Relaxed point defects in Zn2PtO4 (P4122)

Each is one defect in a periodic cell, named by the atoms that it adds and removes. Nearby atoms may have rearranged, and its site needn't be the most stable one. Unless it was free, the lattice is the bulk crystal's, which may come from another functional.

Zn in place of one Pt atom (O64Pt15Zn33, charge -2), loosely relaxed in r2SCAN:
112
Lattice="6.0507 6.0507 -8.5123 6.0507 -6.0507 -8.5123 -6.0507 6.0507 -8.5123" pbc="T T T"
Zn 4.679 6.056 -23.424
O 4.504 3.168 -21.396
Zn 6.048 4.669 -21.28
O 4.475 5.976 -21.338
O 7.594 3.158 -21.181
O 2.895 4.52 -19.265
Pt 7.528 3.026 -19.159
O 6.137 4.48 -19.215
O 2.869 1.58 -19.094
O 6.135 1.581 -19.144
O 8.939 1.544 -19.047
O 2.89 7.584 -19.046
Zn 4.521 4.464 -18.052
O 1.488 2.918 -17.158
O 7.613 0.109 -17.077
Zn 5.96 1.407 -17.057
O 7.591 2.887 -17.14
O 1.57 6.137 -17.071
O 1.537 8.918 -17.134
O 4.543 0.021 -16.989
O 10.54 0.109 -16.975
Zn 0.092 1.408 -16.995
Zn 3.027 1.391 -17.027
Pt 9.076 1.484 -17.026
O 4.481 6.136 -16.981
Pt 3.026 7.52 -17.026
O 4.562 2.917 -16.894
Zn 1.53 4.465 -16.001
Zn 7.566 4.509 -15.968
Zn 1.508 10.576 -15.984
Zn 4.581 0.026 -14.971
O 9.213 1.544 -15.005
O 3.182 1.579 -14.959
O 3.161 7.584 -15.006
O -0.084 1.581 -14.908
O 5.96 1.581 -14.936
Pt -1.477 3.026 -14.892
Pt 4.568 3.031 -14.902
Zn 4.665 6.039 -14.905
Zn -1.394 6.05 -14.893
O -0.092 7.63 -14.946
Pt -1.49 9.08 -14.895
O 3.143 -1.567 -14.786
O 9.205 -1.535 -14.801
O -0.086 4.48 -14.837
O 3.155 4.52 -14.788
O 5.984 4.497 -14.834
O -0.096 10.515 -14.831
Zn 1.598 1.544 -13.859
Zn 7.568 1.535 -13.849
Zn 1.531 7.581 -13.836
O 4.499 -2.895 -12.877
O -1.543 3.158 -12.871
O 4.505 3.173 -12.855
Pt 3.024 -1.48 -12.769
Pt 9.072 -1.474 -12.771
Zn 6.05 -1.377 -12.778
O 4.473 -0.092 -12.831
Pt 3.029 4.577 -12.769
Zn 0.004 4.669 -12.772
Zn 6.052 4.673 -12.763
O -1.575 5.969 -12.822
O 4.469 5.979 -12.821
O 7.597 -2.879 -12.684
O 1.575 -0.083 -12.717
O 7.632 -0.071 -12.719
O 1.547 3.168 -12.656
O 7.603 3.156 -12.663
O 1.576 5.976 -12.714
Zn -1.53 1.529 -11.704
Zn 4.52 1.529 -11.734
Zn -1.598 7.595 -11.681
O -3.143 4.484 -10.754
O 6.118 -1.553 -10.706
O 2.894 -1.539 -10.741
O 0.096 4.464 -10.71
O 2.898 4.516 -10.739
O 6.149 4.478 -10.709
O 6.141 -4.47 -10.605
Pt 7.531 -3.02 -10.636
Zn 1.394 -0.001 -10.647
Zn 7.437 -0.011 -10.635
O 0.092 1.579 -10.594
O 6.131 1.575 -10.597
Pt 1.49 3.028 -10.645
Pt 7.532 3.022 -10.644
Zn -4.582 6.077 -10.569
Zn 1.372 6.056 -10.628
O 2.898 1.54 -10.534
Zn 4.535 -1.543 -9.573
Zn -1.508 4.524 -9.556
Zn 4.554 4.547 -9.575
O 1.579 0.086 -8.569
O 1.546 2.895 -8.619
O -4.541 6.073 -8.551
O 4.472 0.085 -8.458
Zn 0.003 1.385 -8.511
Zn 6.048 1.386 -8.517
Pt 3.026 1.482 -8.514
O 4.511 -3.164 -8.4
O -1.535 2.866 -8.406
O 4.506 2.895 -8.409
Zn 1.497 4.546 -7.453
O 3.153 1.54 -6.494
O -0.08 1.574 -6.432
Pt -1.48 3.022 -6.384
O 3.157 -1.54 -6.286
O -0.098 4.478 -6.319
Zn 1.531 1.528 -5.294
Pt 3.027 -1.479 -4.259
O 1.578 -0.092 -4.197
Zn -1.518 1.534 -3.179

Zn in place of one Pt atom (O64Pt15Zn33, charge -1, atomic moments summing to 0.9 μB), loosely relaxed in r2SCAN:
112
Lattice="6.0507 6.0507 -8.5123 6.0507 -6.0507 -8.5123 -6.0507 6.0507 -8.5123" pbc="T T T"
Zn 4.67 6.054 -23.417
O 4.506 3.169 -21.397
Zn 6.047 4.666 -21.281
O 4.472 5.973 -21.336
O 7.594 3.158 -21.178
O 2.895 4.516 -19.26
Pt 7.528 3.026 -19.158
O 6.135 4.475 -19.208
O 2.878 1.587 -19.097
O 6.134 1.581 -19.129
O 8.941 1.545 -19.047
O 2.889 7.589 -19.046
Zn 4.523 4.475 -18.059
O 1.517 2.908 -17.163
O 1.534 0.041 -17.079
O 7.615 0.105 -17.08
Zn 5.983 1.397 -17.05
O 7.585 2.886 -17.138
O 1.571 6.134 -17.074
O 1.541 8.924 -17.135
O 4.517 0.04 -16.974
O 10.537 0.105 -16.973
Zn 0.068 1.397 -17.001
Zn 3.026 1.389 -17.025
Pt 9.076 1.485 -17.026
O 4.48 6.133 -16.979
Pt 3.026 7.521 -17.026
O 4.534 2.907 -16.889
Zn 1.528 4.476 -15.994
Zn 7.573 4.515 -15.965
Zn 1.51 10.58 -15.987
O 9.211 1.545 -15.005
O 3.173 1.586 -14.955
O 3.163 7.588 -15.006
Zn 4.589 0.023 -14.948
O -0.084 1.58 -14.923
O 5.956 1.582 -14.941
Pt -1.477 3.026 -14.894
Pt 4.561 3.025 -14.909
Zn 4.665 6.047 -14.904
Zn -1.392 6.051 -14.896
O -0.091 7.63 -14.948
Pt -1.486 9.08 -14.898
O 3.143 -1.56 -14.788
O 9.203 -1.537 -14.795
O -0.084 4.475 -14.845
O 3.156 4.516 -14.793
O 5.974 4.483 -14.842
O -0.093 10.521 -14.838
Zn 1.581 1.543 -13.846
Zn 7.57 1.533 -13.844
Zn 1.531 7.582 -13.838
O 4.502 -2.892 -12.877
O -1.543 3.158 -12.875
O 4.504 3.164 -12.877
Pt 3.023 -1.481 -12.769
Pt 9.077 -1.474 -12.769
Zn 6.049 -1.38 -12.775
O 4.471 -0.092 -12.83
Pt 3.026 4.576 -12.773
Zn 0.004 4.666 -12.771
Zn 6.053 4.671 -12.765
O -1.573 5.964 -12.824
O 4.474 5.973 -12.822
O 7.599 -2.887 -12.663
O 1.573 -0.087 -12.715
O 7.627 -0.078 -12.717
O 1.545 3.169 -12.655
O 7.599 3.158 -12.663
O 1.579 5.973 -12.716
Zn -1.531 1.531 -11.702
Zn 4.518 1.527 -11.726
Zn -1.58 7.593 -11.694
O -3.143 4.491 -10.752
O 6.129 -1.569 -10.697
O 2.892 -1.542 -10.744
O 0.094 4.47 -10.702
O 2.898 4.514 -10.746
O 6.15 4.482 -10.704
O 6.146 -4.469 -10.599
Pt 7.542 -3.027 -10.631
Zn 1.393 0 -10.643
Zn 7.438 -0.004 -10.637
O 0.091 1.58 -10.593
O 6.132 1.577 -10.597
Pt 1.487 3.03 -10.642
Pt 7.532 3.026 -10.643
Zn 1.38 6.054 -10.636
O 2.896 1.543 -10.535
Zn 4.528 -1.536 -9.575
Zn -1.51 4.529 -9.553
Zn 4.544 4.54 -9.575
O 1.578 0.086 -8.568
O 1.546 2.895 -8.618
O 4.473 0.086 -8.46
Zn 0.002 1.388 -8.511
Zn 6.049 1.389 -8.516
Pt 3.026 1.482 -8.514
O 4.516 -3.164 -8.402
O -1.539 2.873 -8.405
O 4.506 2.895 -8.41
Zn 1.507 4.54 -7.453
O 3.155 1.543 -6.492
O -0.081 1.578 -6.431
Pt -1.482 3.026 -6.385
O 3.159 -1.542 -6.284
O -0.099 4.483 -6.324
Zn 1.533 1.527 -5.301
Pt 3.028 -1.482 -4.259
O 1.581 -0.092 -4.195
Zn -1.52 1.533 -3.184
Zn 1.462 0.023 -2.079

Pt in place of one O atom (O63Pt17Zn32, charge +2), loosely relaxed in r2SCAN:
112
Lattice="6.0507 6.0507 -8.5123 6.0507 -6.0507 -8.5123 -6.0507 6.0507 -8.5123" pbc="T T T"
Zn 4.631 6.011 -23.438
O 4.523 3.141 -21.388
Pt 3.038 4.546 -21.28
Zn 6.037 4.578 -21.287
O 4.482 5.964 -21.348
O 7.689 3.132 -21.193
Zn 4.333 7.541 -20.189
O 2.905 4.483 -19.257
Pt 7.577 3.044 -19.181
O 6.16 4.479 -19.236
O 6.167 1.612 -19.118
O 2.9 1.542 -19.016
O 8.975 1.567 -19.049
O 2.81 7.535 -19.047
Zn 4.532 4.478 -18.087
O 7.626 2.921 -17.162
O 1.571 0.045 -17.078
O 4.514 0.072 -17.054
O 7.633 0.106 -17.065
Zn 6.081 1.468 -17.063
O 1.547 2.85 -17.106
O 1.569 6.095 -17.082
O 1.523 8.891 -17.142
O 10.54 0.099 -16.959
Zn 0.02 1.376 -17.028
Pt 3.042 1.43 -16.961
Pt 9.092 1.495 -17.029
O 4.499 6.126 -17.02
Zn 0 7.409 -17.021
Pt 3.016 7.486 -17.042
O 4.492 2.852 -16.878
Zn 1.508 10.529 -15.983
Zn 1.541 4.495 -15.937
Zn 4.914 -0.102 -15.122
O 9.223 1.539 -15.009
O 5.984 1.566 -14.973
O 3.187 7.556 -15.036
O -0.071 1.574 -14.877
Pt -1.473 3.029 -14.904
Pt 4.544 2.991 -14.869
O 5.985 4.461 -14.87
Zn -1.395 6.04 -14.908
Zn 4.687 6.015 -14.929
O -0.078 7.604 -14.949
Pt -1.473 9.048 -14.9
O 9.223 -1.57 -14.79
O -0.086 4.476 -14.834
O 3.171 4.512 -14.769
O -0.09 10.503 -14.837
Pt 2.745 1.159 -14.391
Zn 1.557 7.57 -13.878
Zn 7.587 1.508 -13.838
O 4.126 0.232 -13.144
Zn 0.561 1.638 -13.046
O 4.522 -2.862 -12.92
Pt 3.029 -1.468 -12.855
O -1.518 3.118 -12.878
O 4.53 3.223 -12.855
Zn 6.146 -1.573 -12.81
O 1.544 -0.097 -12.823
Pt -3.02 4.543 -12.766
Pt 3.039 4.621 -12.75
Zn 6.07 4.667 -12.792
Zn -0.004 4.771 -12.755
O -1.599 5.969 -12.811
O 4.499 5.984 -12.836
O 7.595 -0.139 -12.74
O 7.599 3.133 -12.67
O 1.599 6.015 -12.701
O 7.662 -2.963 -12.65
O 1.497 3.29 -12.602
Zn 4.508 1.677 -11.664
Zn -1.53 7.577 -11.684
O 0.134 1.571 -10.865
O 6.116 -1.622 -10.755
O 2.921 -1.504 -10.816
Pt 7.5 2.996 -10.65
O -3.173 4.461 -10.749
O 0.092 4.517 -10.668
O 6.132 4.461 -10.698
O 2.894 4.557 -10.708
O 6.155 -4.498 -10.596
Pt 7.553 -3.057 -10.625
Zn 7.401 -0.057 -10.643
Zn 1.441 -0.036 -10.622
O 6.112 1.537 -10.607
Pt 1.487 3.081 -10.624
Zn 1.406 6.086 -10.627
O 2.877 1.566 -10.55
Zn 4.522 -1.54 -9.592
Zn -1.542 4.469 -9.606
Zn 4.541 4.528 -9.558
O 1.575 0.088 -8.592
O 1.534 2.86 -8.609
O 4.474 0.071 -8.481
Zn 0.016 1.37 -8.536
Pt 3.032 1.472 -8.526
O -1.521 2.823 -8.45
O 4.534 -3.161 -8.412
O 4.512 2.877 -8.407
Zn 1.539 -1.523 -7.451
Zn 1.595 4.508 -7.491
O 3.176 1.51 -6.51
O -0.057 1.535 -6.445
Pt -1.46 2.972 -6.422
O -2.878 4.432 -6.351
O 3.17 -1.552 -6.28
O -0.028 4.39 -6.328
Zn 1.556 1.475 -5.343
O 1.601 -0.113 -4.192
Zn -1.511 1.525 -3.198
Zn 1.4 -0.027 -2.114

Pt in place of one O atom (O63Pt17Zn32, charge -2, atomic moments summing to 1.8 μB), loosely relaxed in r2SCAN:
112
Lattice="6.0507 6.0507 -8.5123 6.0507 -6.0507 -8.5123 -6.0507 6.0507 -8.5123" pbc="T T T"
Zn 4.603 6.032 -23.469
O 4.578 3.204 -21.413
Pt 3.069 4.581 -21.283
Zn 6.12 4.706 -21.323
O 4.498 6.006 -21.345
O 7.587 3.181 -21.193
Zn 4.454 7.586 -20.182
O 2.921 4.501 -19.268
Pt 7.535 3.055 -19.17
O 6.146 4.508 -19.215
O 6.133 1.611 -19.115
O 8.949 1.566 -19.075
O 2.865 7.566 -19.043
Zn 4.534 4.445 -18.062
O 1.541 2.849 -17.153
O 7.606 0.109 -17.084
Pt 9.056 1.499 -17.056
O 7.592 2.92 -17.15
O 1.578 6.102 -17.067
O 1.565 8.936 -17.123
O 4.51 0.041 -16.973
O 10.506 0.097 -17.02
Zn 0.023 1.369 -17.046
Pt 3.007 1.408 -16.982
Zn 6.013 1.438 -17.022
O 4.485 6.105 -17.01
Zn 0.031 7.447 -17.034
Pt 3.033 7.496 -17.03
O 4.462 2.84 -16.876
Zn 1.545 4.454 -15.956
O -0.259 1.599 -15.016
O 9.149 1.576 -15.036
O 3.22 7.525 -15.015
O -0.05 7.647 -14.961
Zn 4.819 -0.094 -14.924
O 5.977 1.542 -14.94
O -0.114 4.477 -14.872
O 6.088 4.556 -14.855
Zn 4.721 5.971 -14.928
Zn -1.373 6.082 -14.929
Pt -1.438 9.102 -14.913
O -0.057 10.568 -14.874
O 9.24 -1.524 -14.799
Pt 4.5 2.952 -14.845
O 3.145 4.507 -14.766
Pt 2.696 1.073 -14.516
Zn 1.586 7.627 -13.858
Zn 7.556 1.512 -13.818
Zn 0.682 1.778 -13.382
O -1.538 3.148 -12.91
Pt 3.088 -1.514 -12.763
O 4.493 3.189 -12.819
Pt 3.014 4.602 -12.752
Zn 6.077 4.622 -12.84
Zn -0.029 4.787 -12.768
O 4.495 5.928 -12.822
O -1.587 6.001 -12.847
O 7.664 -2.894 -12.682
Zn 6.082 -1.492 -12.745
O 4.601 -0.159 -12.739
O 7.644 -0.107 -12.706
O 1.456 0.146 -12.736
O 7.623 3.147 -12.66
O 1.588 6.03 -12.724
O 1.42 3.339 -12.571
Zn 4.507 1.52 -11.758
Zn 4.56 7.537 -11.712
Zn -1.525 7.635 -11.728
O -3.133 4.476 -10.76
Pt 7.56 -3.035 -10.658
O 2.883 -1.507 -10.731
Zn 1.436 0.039 -10.694
O 0.067 4.539 -10.654
O 6.163 4.481 -10.729
O 2.882 4.571 -10.718
O -3.158 7.608 -10.71
O 6.158 -4.479 -10.583
O 6.149 -1.584 -10.649
Zn 7.409 -0.019 -10.639
O 0.077 1.637 -10.622
O 6.133 1.584 -10.593
Pt 7.538 3.022 -10.639
Pt 1.463 3.103 -10.597
Zn 1.378 6.103 -10.647
O 2.89 1.617 -10.543
Zn 4.511 -1.502 -9.603
Zn 4.562 4.524 -9.617
Zn -1.549 4.496 -9.549
O -4.501 6.066 -8.654
O 1.618 0.117 -8.639
O 1.566 2.903 -8.593
O 4.496 0.114 -8.487
Zn 0.017 1.357 -8.54
Pt 3.052 1.512 -8.531
O 4.464 -3.13 -8.444
O -1.53 2.841 -8.444
O 4.538 2.916 -8.421
Zn 1.542 -1.473 -7.484
Zn 1.573 4.541 -7.471
Zn -4.43 4.574 -7.412
O 0.012 1.48 -6.492
O 3.2 1.564 -6.507
Pt 4.487 -2.978 -6.437
Pt -1.39 2.926 -6.407
O 3.151 -1.451 -6.286
O -2.798 4.369 -6.28
O -0.005 4.393 -6.344
Zn 1.565 1.513 -5.328
O -1.296 2.977 -4.418
Pt 3.033 -1.468 -4.266
O 1.589 -0.093 -4.208
Zn 1.45 0.023 -2.167

Pt in place of one O atom (O63Pt17Zn32, charge -4), loosely relaxed in r2SCAN:
112
Lattice="6.0507 6.0507 -8.5123 6.0507 -6.0507 -8.5123 -6.0507 6.0507 -8.5123" pbc="T T T"
O 5.991 4.556 -23.339
Zn 4.627 6.116 -23.34
O 4.607 3.21 -21.415
O 5.224 6.548 -21.407
Pt 3.11 4.621 -21.288
Zn 6.03 4.742 -21.262
O 7.588 3.203 -21.184
O 2.868 4.444 -19.29
Pt 7.522 3.055 -19.162
O 6.14 4.519 -19.196
O 6.115 1.615 -19.113
O 8.926 1.559 -19.068
O 2.875 7.577 -19.045
Zn 4.458 4.416 -18.094
O 1.598 2.89 -17.175
O 7.606 0.112 -17.071
O 7.584 2.917 -17.144
O 1.566 6.114 -17.089
O 1.57 8.949 -17.125
O 4.505 0.025 -16.975
O 10.496 0.097 -16.988
Pt 3.002 1.41 -17.019
Zn 6.007 1.431 -17.013
Pt 9.058 1.5 -17.047
O 4.46 6.077 -17.033
Zn 0.038 7.482 -17.026
Pt 3.024 7.497 -17.03
O 4.464 2.828 -16.881
Zn 1.543 4.456 -15.984
O -0.174 1.699 -15.158
O 9.176 1.597 -15.025
Zn 4.695 5.93 -14.958
O 3.187 7.506 -15.017
Zn 4.804 -0.085 -14.918
O 5.971 1.531 -14.934
O -0.099 4.517 -14.888
O 6.113 4.58 -14.863
Zn -1.375 6.106 -14.908
O -0.049 7.647 -14.946
Pt -1.436 9.127 -14.905
O 9.286 -1.463 -14.823
Pt 4.46 2.922 -14.843
O 3.118 4.488 -14.766
Pt 2.592 0.971 -14.591
Zn 7.56 1.516 -13.823
Zn 1.57 7.629 -13.85
Zn 0.642 1.667 -13.365
O -1.516 3.219 -12.908
Zn 6.056 4.589 -12.865
Pt 3.113 -1.538 -12.755
Zn 6.193 -1.519 -12.823
O 4.465 3.156 -12.814
Pt -3.018 4.582 -12.771
Pt 3.004 4.582 -12.754
Zn -0.018 4.754 -12.766
O 4.48 5.92 -12.839
O -1.578 5.994 -12.83
O 4.64 -0.225 -12.741
O 7.656 -0.069 -12.715
O 1.816 -0.024 -12.701
O 7.624 3.144 -12.664
O 1.576 6.018 -12.715
O 1.426 3.268 -12.563
Zn 4.507 1.477 -11.772
Zn -1.554 7.66 -11.756
Zn 4.551 7.534 -11.74
Zn -1.568 1.635 -11.587
O -3.13 4.454 -10.756
O -3.187 7.591 -10.759
Pt 7.497 -3.083 -10.699
O 6.127 -1.593 -10.667
O 2.902 -1.538 -10.734
Zn 1.44 0.044 -10.679
Zn 7.42 -0.049 -10.668
O 6.135 4.456 -10.737
O 2.887 4.584 -10.722
O 6.074 -4.512 -10.555
O 6.131 1.565 -10.6
Pt 7.526 3.018 -10.637
Pt 1.484 3.103 -10.57
O 0.071 4.525 -10.635
Zn 1.363 6.098 -10.635
O 0.127 1.638 -10.518
O 2.914 1.619 -10.535
Zn 4.53 -1.487 -9.6
Zn 4.557 4.55 -9.592
Zn -1.557 4.483 -9.537
O -4.505 6.073 -8.749
Zn 6.07 -4.681 -8.567
O 1.659 0.092 -8.645
O 1.599 2.918 -8.568
O 4.438 -3.1 -8.453
O 4.516 0.119 -8.482
Zn 0.032 1.308 -8.509
Pt 3.069 1.512 -8.519
O -1.518 2.825 -8.438
O 4.535 2.928 -8.419
Zn 1.562 -1.466 -7.469
Zn 1.611 4.547 -7.431
Zn -4.46 4.795 -7.3
Pt 4.519 -2.947 -6.451
O -0.02 1.421 -6.523
O 3.184 1.55 -6.501
Pt -1.423 2.914 -6.405
O -0.027 4.393 -6.38
O 3.159 -1.439 -6.27
O -2.824 4.37 -6.261
Zn 1.538 1.447 -5.351
O -1.568 3.043 -4.393
O 1.561 -0.143 -4.205
O 1.118 2.846 -4.137
Zn 1.408 0.019 -2.22

Pt in place of one O atom (O63Pt17Zn32, charge +1, atomic moments summing to 0.9 μB), loosely relaxed in r2SCAN:
112
Lattice="6.0507 6.0507 -8.5123 6.0507 -6.0507 -8.5123 -6.0507 6.0507 -8.5123" pbc="T T T"
Zn 4.609 6.009 -23.437
O 4.494 3.151 -21.393
Zn 6.007 4.597 -21.269
O 4.456 5.961 -21.34
O 7.623 3.135 -21.187
Zn 4.448 7.566 -20.208
O 2.879 4.492 -19.259
Pt 7.546 3.03 -19.171
O 6.125 4.457 -19.204
O 8.948 1.549 -19.059
O 2.876 1.559 -19.078
O 6.149 1.589 -19.136
O 2.856 7.561 -19.05
Zn 4.505 4.476 -18.08
O 7.616 2.918 -17.155
O 4.531 0.062 -17.075
O 7.609 0.098 -17.074
Zn 6.068 1.482 -17.093
O 1.553 2.836 -17.116
O 1.571 6.1 -17.07
O 1.533 8.902 -17.143
O 10.515 0.082 -16.982
Zn 0.007 1.364 -17.033
Pt 3.041 1.413 -16.989
Pt 9.072 1.482 -17.039
O 4.477 6.115 -17
Zn 0.002 7.419 -17.024
Pt 3.016 7.495 -17.034
O 4.495 2.851 -16.878
Zn 1.504 10.529 -15.981
Zn 1.542 4.475 -15.946
Zn 5.082 -0.124 -15.173
O 9.196 1.545 -15.02
O 6.05 1.599 -14.976
O -0.086 7.617 -14.952
O 3.166 7.571 -15.019
O -0.179 1.56 -14.945
Pt 4.613 3.022 -14.867
O 6.018 4.529 -14.864
Zn -1.39 6.048 -14.909
Zn 4.674 6.029 -14.92
Pt -1.481 9.061 -14.902
O 9.21 -1.561 -14.789
O -0.096 4.462 -14.846
O 3.184 4.498 -14.774
O -0.095 10.516 -14.842
Pt 3.047 1.115 -14.49
Zn 1.537 7.565 -13.854
Zn 7.621 1.525 -13.805
Zn 0.888 1.595 -13.39
O 4.323 0.038 -12.986
O 4.508 -2.873 -12.896
O -1.554 3.145 -12.886
Pt 3.009 -1.497 -12.811
Pt 9.059 -1.495 -12.766
Zn 6.05 -1.446 -12.764
O 4.557 3.218 -12.843
Pt 3.037 4.594 -12.758
Zn -0.023 4.723 -12.764
Zn 6.074 4.688 -12.784
O -1.591 5.975 -12.821
O 4.476 5.974 -12.828
O 7.595 -2.914 -12.652
O 1.512 -0.134 -12.699
O 7.588 -0.115 -12.722
O 7.599 3.155 -12.664
O 1.582 5.976 -12.719
O 1.484 3.243 -12.607
Zn 4.516 1.611 -11.68
Zn -1.55 7.583 -11.7
Zn 4.523 7.576 -11.703
O 2.896 -1.532 -10.782
O -3.169 4.48 -10.753
O 6.105 -1.587 -10.718
O 0.095 1.577 -10.673
O 0.083 4.49 -10.677
O 2.884 4.531 -10.728
O 6.144 4.472 -10.695
O 6.132 -4.489 -10.592
Pt 7.519 -3.04 -10.634
Zn 1.385 -0.027 -10.612
Zn 7.421 -0.031 -10.629
O 6.126 1.553 -10.596
Pt 7.516 3.008 -10.648
Pt 1.473 3.051 -10.62
Zn 1.392 6.06 -10.642
O 2.88 1.555 -10.547
Zn 4.508 -1.537 -9.581
Zn -1.545 4.453 -9.613
Zn 4.534 4.517 -9.585
O 1.583 0.09 -8.587
O 1.539 2.864 -8.614
O -4.479 6.087 -8.581
O 4.474 0.078 -8.475
Zn -0.001 1.364 -8.528
Pt 3.032 1.475 -8.524
O 4.502 -3.164 -8.417
O -1.538 2.842 -8.421
O 4.51 2.886 -8.409
Zn 1.549 -1.513 -7.457
Zn 1.615 4.499 -7.511
O 3.163 1.53 -6.506
Pt 4.533 -3.014 -6.4
O -0.072 1.548 -6.446
Pt -1.473 2.98 -6.399
O 3.16 -1.516 -6.279
O -2.905 4.438 -6.312
O 0.012 4.351 -6.319
Zn 1.541 1.516 -5.33
Pt 3.022 -1.48 -4.259
O 1.591 -0.08 -4.196
Zn 1.407 -0.003 -2.128

Pt in place of one O atom (O63Pt17Zn32, charge -1, atomic moments summing to 0.9 μB), loosely relaxed in r2SCAN:
112
Lattice="6.0507 6.0507 -8.5123 6.0507 -6.0507 -8.5123 -6.0507 6.0507 -8.5123" pbc="T T T"
Zn 4.605 6.023 -23.456
O 4.536 3.184 -21.41
Pt 3.039 4.579 -21.285
Zn 6.059 4.655 -21.29
O 4.491 5.989 -21.337
O 7.597 3.175 -21.187
Zn 4.479 7.589 -20.195
O 2.899 4.505 -19.27
O 2.886 1.563 -19.183
Pt 7.534 3.046 -19.165
O 6.134 4.489 -19.203
O 6.134 1.604 -19.125
O 8.941 1.559 -19.065
O 2.877 7.58 -19.05
Zn 4.515 4.47 -18.073
O 1.532 2.857 -17.153
O 7.606 0.105 -17.08
Zn 6.025 1.451 -17.053
O 7.595 2.912 -17.148
O 1.584 6.113 -17.068
O 1.563 8.937 -17.136
O 4.514 0.059 -17.028
O 10.511 0.094 -17.008
Pt 3.005 1.43 -17.025
Pt 9.061 1.491 -17.046
O 4.489 6.117 -17.003
Zn 0.029 7.445 -17.03
Pt 3.039 7.509 -17.034
O 4.466 2.858 -16.885
Zn 1.548 4.468 -15.955
Zn 4.927 -0.114 -15.026
O -0.221 1.572 -14.976
O 6.001 1.574 -14.96
O 9.171 1.561 -15.025
O -0.061 7.641 -14.958
O 3.191 7.562 -15.02
Pt 4.553 3.008 -14.862
O -0.097 4.468 -14.86
O 6.053 4.542 -14.86
Zn 4.702 6.012 -14.922
Zn -1.367 6.068 -14.919
Pt -1.451 9.093 -14.911
O -0.066 10.557 -14.857
O 9.227 -1.534 -14.798
O 3.164 4.523 -14.773
Pt 2.895 1.123 -14.577
Zn 1.564 7.605 -13.857
Zn 7.577 1.53 -13.822
Zn 0.862 1.662 -13.429
O 4.525 -2.909 -12.893
O -1.54 3.151 -12.896
Pt 3.046 -1.484 -12.76
O 4.518 -0.116 -12.762
O 4.525 3.207 -12.834
Pt 3.029 4.605 -12.756
Zn -0.018 4.742 -12.769
Zn 6.077 4.661 -12.819
O -1.575 5.987 -12.841
O 4.49 5.966 -12.826
O 7.612 -2.886 -12.68
Zn 6.06 -1.427 -12.745
O 7.629 -0.092 -12.714
O 1.56 -0.046 -12.685
O 7.614 3.159 -12.666
O 1.583 6.009 -12.722
O 1.461 3.279 -12.586
Zn 4.521 1.555 -11.724
Zn -1.535 7.612 -11.729
O -3.145 4.491 -10.764
Pt 7.54 -3.032 -10.659
O 6.137 -1.574 -10.673
O 2.891 -1.529 -10.723
O 0.082 4.513 -10.671
O 6.156 4.483 -10.722
O 2.886 4.557 -10.723
O 6.134 -4.468 -10.61
Zn 1.412 0.004 -10.625
Zn 7.427 -0.01 -10.633
O 0.103 1.602 -10.634
O 6.142 1.581 -10.592
Pt 7.536 3.029 -10.646
Pt 1.479 3.079 -10.604
Zn 1.377 6.085 -10.646
O 2.894 1.589 -10.538
Zn 4.521 -1.515 -9.58
Zn -1.542 4.491 -9.586
Zn 4.554 4.526 -9.608
O -4.504 6.091 -8.651
O 1.613 0.105 -8.597
O 1.564 2.89 -8.597
Zn 6.06 -4.672 -8.536
O 4.5 0.105 -8.476
Zn 0.021 1.368 -8.517
Pt 3.054 1.499 -8.523
O 4.484 -3.15 -8.428
O -1.514 2.848 -8.446
O 4.535 2.909 -8.418
Zn 1.548 -1.497 -7.46
Zn 1.582 4.528 -7.481
Zn -4.481 4.552 -7.448
O -0.018 1.504 -6.46
O 3.194 1.554 -6.502
Pt 4.514 -2.998 -6.416
Pt -1.436 2.967 -6.403
O 3.166 -1.482 -6.287
O 0.005 4.38 -6.326
O -2.863 4.451 -6.283
Zn 1.562 1.522 -5.336
Pt 3.033 -1.468 -4.268
O 1.593 -0.08 -4.214
Zn -1.524 1.528 -3.208
Zn 1.418 0.023 -2.172
